Relaxed surfaces of KSr3Ta2Ti2O12 (P-4m2)

Miller indices refer to the conventional cell with roughly a = 5.6 Å, c = 8.0 Å. A slab's termination, or an adsorbate's site, needn't be the most stable one. Unless it was free, the lattice is the bulk crystal's, which may come from another functional.

A (001) slab (2 K, 24 O, 6 Sr, 4 Ta and 4 Ti atoms), relaxed in r2SCAN with the first 20 atoms held:
40
Lattice="5.6069 0 0 0 5.6069 0 0 0 29.4542" pbc="T T F"
O 1.418 1.425 11.72
O 4.189 1.425 11.72
O 1.418 4.182 11.72
O 4.189 4.182 11.72
Ta 2.803 0 11.782
Ti 0 2.803 11.761
K 0 0 13.743
O 2.803 0 13.75
O 0 2.803 13.737
Sr 2.803 2.803 13.743
Ti 2.803 0 15.726
Ta 0 2.803 15.705
O 1.425 1.418 15.767
O 4.182 1.418 15.767
O 1.425 4.189 15.767
O 4.182 4.189 15.767
Sr 0 0 17.706
O 2.803 0 17.7
O 0 2.803 17.711
Sr 2.803 2.803 17.706
O 1.398 1.404 7.81
O 4.209 1.404 7.81
O 1.398 4.203 7.81
O 4.209 4.203 7.81
Ti 2.803 0 7.889
Ta 0 2.803 7.881
Sr 0 0 9.732
O 2.803 0 9.747
Sr 2.803 2.803 9.726
O 0 2.803 9.75
O 1.428 1.431 19.655
O 4.179 1.431 19.655
O 1.428 4.176 19.655
O 4.179 4.176 19.655
Ta 2.803 0 19.767
Ti 0 2.803 19.815
Sr 2.803 2.803 21.458
O 0 2.803 21.62
O 2.803 0 21.67
K 0 0 21.778

A (102) slab (4 K, 48 O, 12 Sr, 8 Ta and 8 Ti atoms), relaxed in r2SCAN with the first 24 atoms held:
80
Lattice="5.6069 0 0 0 13.7313 0 0 0 28.577" pbc="T T F"
O 1.425 9.137 12.615
O 4.182 9.137 12.615
O 1.418 2.326 12.681
O 4.189 2.326 12.681
Ta 2.803 1.126 13.452
O 0 4.568 13.464
Sr 2.803 4.571 13.468
Ti 2.803 8.003 13.467
O 0 11.44 13.473
Sr 2.803 11.436 13.468
O 1.418 -0.001 14.325
O 4.189 -0.001 14.325
O 1.425 6.821 14.252
O 4.182 6.821 14.252
Sr 0 2.281 15.086
O 2.803 2.284 15.09
Ta 0 5.726 15.102
K 0 9.147 15.086
O 2.803 9.143 15.081
Ti 0 12.581 15.087
O 1.425 4.558 15.851
O 4.182 4.558 15.851
O 1.418 11.478 15.917
O 4.189 11.478 15.917
O 0.013 1.786 7.241
O 5.562 8.956 7.482
K 5.58 4.339 7.981
Sr 0.067 11.124 8.537
Ta 0.077 0.96 8.811
O 2.82 4.265 8.809
Ti 5.606 7.88 8.821
O 2.642 11.134 8.792
O 4.401 13.361 9.125
O 1.705 0.131 9.21
O 1.461 6.862 9.295
O 4.158 6.877 9.355
O 5.512 2.283 10.141
Ta 2.795 5.578 10.095
Ti 2.834 12.37 10.055
O 0.035 9.137 10.189
Sr 2.809 2.306 10.403
Sr 2.805 9.069 10.36
O 4.15 11.336 11.03
O 1.362 11.463 11.036
O 1.397 4.603 11.115
O 4.186 4.625 11.15
O 2.845 0.032 11.822
O 2.78 6.891 11.813
Ti 5.594 3.476 11.892
Sr 5.601 6.793 11.932
Ta 0.006 10.329 11.917
K 0.008 13.698 11.914
Sr 2.801 6.914 16.537
Sr 2.798 0.045 16.614
Ti 2.803 3.411 16.633
Ta 2.795 10.256 16.64
O 5.581 6.821 16.75
O 0.061 13.71 16.774
O 4.121 2.165 17.521
O 1.396 2.31 17.539
O 1.461 9.094 17.532
O 4.178 9.18 17.579
Sr 5.604 11.449 18.149
K 0.007 4.623 18.302
O 2.836 4.691 18.325
O 2.718 11.464 18.35
Ta 0.022 1.245 18.458
Ti 5.599 8.21 18.515
O 1.579 0.215 19.316
O 4.421 13.535 19.254
O 1.34 6.975 19.464
O 4.185 7.079 19.501
O 0.098 9.495 19.742
Ta 2.795 5.863 19.771
Ti 2.866 12.668 19.753
O 5.403 2.416 19.879
Sr 2.871 2.505 19.936
Sr 2.724 9.4 19.973
O 2.781 4.671 21.134
O 2.816 11.565 21.064

A (210) slab (5 K, 60 O, 15 Sr, 10 Ta and 10 Ti atoms), relaxed in r2SCAN with the first 36 atoms held:
100
Lattice="7.9246 0 0 0 12.5374 0 0 0 28.1385" pbc="T T F"
Sr 0 1.254 12.181
Sr 3.962 1.254 12.181
Ta 1.961 7.522 12.181
O 3.968 7.522 12.181
Ti 5.942 7.522 12.181
O 7.919 7.522 12.181
O 2.024 3.109 12.795
O 5.901 3.106 12.804
O 2.024 9.399 12.836
O 5.901 9.39 12.833
K 0 5.015 13.435
Sr 3.962 5.015 13.435
O 0.006 11.284 13.435
Ti 1.983 11.284 13.435
O 3.957 11.284 13.435
Ta 5.963 11.284 13.435
O 2.024 0.631 14.034
O 5.901 0.64 14.037
O 2.024 6.921 14.075
O 5.901 6.923 14.066
Ta 1.961 2.507 14.689
O 3.968 2.507 14.689
Ti 5.942 2.507 14.689
O 7.919 2.507 14.689
Sr 0 8.776 14.689
Sr 3.962 8.776 14.689
O 2.024 4.384 15.344
O 5.901 4.375 15.341
O 2.024 10.632 15.302
O 5.901 10.629 15.311
K 0 0 15.943
Sr 3.962 0 15.943
O 0.006 6.269 15.943
Ti 1.983 6.269 15.943
O 3.957 6.269 15.943
Ta 5.963 6.269 15.943
O 2.092 0.956 7.901
O 5.983 6.968 7.943
K 0.057 2.646 8.286
O 0.09 8.711 8.313
O 3.88 8.677 8.317
Ta 5.95 8.713 8.503
Ti 1.981 8.997 8.609
Sr 3.819 2.578 8.663
O 5.884 10.715 8.914
O 5.746 4.254 9.034
O 2.117 4.455 9.111
O 2.065 10.688 9.129
Ta 1.924 0.124 9.526
O 7.89 0.077 9.648
Sr 4.052 6.182 9.595
Sr 7.85 6.201 9.64
O 4.02 0.103 9.672
Ti 5.929 12.404 9.77
O 2.001 8.054 10.199
O 5.93 1.826 10.261
O 5.904 8.272 10.302
O 2.008 1.895 10.406
Ta 5.961 3.736 10.859
Ti 1.973 3.834 10.875
O 7.922 3.801 10.864
K 0.022 10.08 10.935
O 3.955 3.73 11.002
Sr 3.911 10.13 10.972
O 5.913 5.689 11.408
O 5.898 11.886 11.529
O 2.019 5.656 11.554
O 2.051 11.952 11.579
O 2.018 1.943 16.622
O 5.899 1.92 16.599
O 2.034 8.137 16.636
O 5.891 8.147 16.564
Sr 7.867 3.693 17.118
O 3.953 10.085 17.141
Sr 3.989 3.702 17.176
Ta 1.955 10.018 17.244
Ti 5.914 9.964 17.217
O 7.918 10.002 17.212
O 5.923 11.908 17.698
O 2 5.537 17.849
O 5.963 5.622 17.879
O 1.978 11.948 17.99
Ti 1.969 1.365 18.363
O 0.04 1.201 18.531
O 3.935 1.15 18.481
Ta 5.948 1.143 18.571
Sr 3.8 7.594 18.586
K 7.923 7.606 18.688
O 5.953 3.085 19.015
O 5.823 9.528 19.055
O 2.117 9.556 19.106
O 2.053 3.071 19.189
Sr 7.771 11.198 19.44
Ti 5.934 4.789 19.525
Sr 4.06 11.229 19.474
Ta 1.927 5.062 19.65
O 4.099 5.04 19.756
O 7.883 5.004 19.826
O 5.955 0.182 20.186
O 2.151 6.713 20.367
